Relaxed structures from a DFT study of the aqueous cleavage of the Ge-H bond of GeH(GeH3)2-H (a cluster model of germanium) by water; 3 further explicit waters

They can include metastable forms and fragments. Learned potentials proposed many of the starting structures.

The reactants' complex (3 Ge, 16 H and 4 O atoms, singlet), relaxed in B3LYP-D4 in a continuum of water:
23
pbc="F F F"
Ge 1.356 2.461 -0.795
Ge 1.693 0.05 -0.854
Ge 2.3 -0.805 1.346
H 2.821 -0.282 -1.859
O -1.31 0.653 1.49
O -2.306 -1.809 -1.322
O -2.239 0.93 -1.073
O -1.286 -2.088 1.226
H 0.455 2.857 0.393
H 0.698 2.976 -2.093
H 2.71 3.183 -0.624
H 0.416 -0.654 -1.355
H 3.821 -0.681 1.58
H 1.581 -0.012 2.456
H 1.91 -2.293 1.496
H -1.919 0.926 -0.135
H -0.402 0.989 1.537
H -1.602 -2.086 0.288
H -1.661 -2.053 -2.004
H -3.113 1.349 -1.041
H -2.314 -0.819 -1.324
H -0.391 -2.461 1.192
H -1.219 -0.332 1.475

The products' complex (3 Ge, 16 H and 4 O atoms, singlet), relaxed in B3LYP-D4 in a continuum of water:
23
pbc="F F F"
Ge 1.259 1.116 -1.512
Ge -0.655 -0.392 -1.716
Ge -2.782 0.623 -1.079
H -0.539 2.402 2.532
O -0.379 -1.838 -0.604
O 1.736 -0.383 2.185
O -0.95 -0.97 1.957
O 2.251 -2.088 0.076
H 1.349 1.681 -0.081
H 2.579 0.385 -1.835
H 1.1 2.298 -2.493
H -0.704 -1.054 -3.11
H -3.125 1.782 -2.037
H -2.684 1.182 0.355
H -3.92 -0.417 -1.126
H -0.65 -1.592 0.315
H -0.393 2.221 1.807
H 2.012 -0.969 1.436
H 1.859 0.517 1.844
H -1.437 -0.142 1.821
H -0.015 -0.69 2.119
H 2.77 -1.622 -0.598
H 1.317 -2.051 -0.257
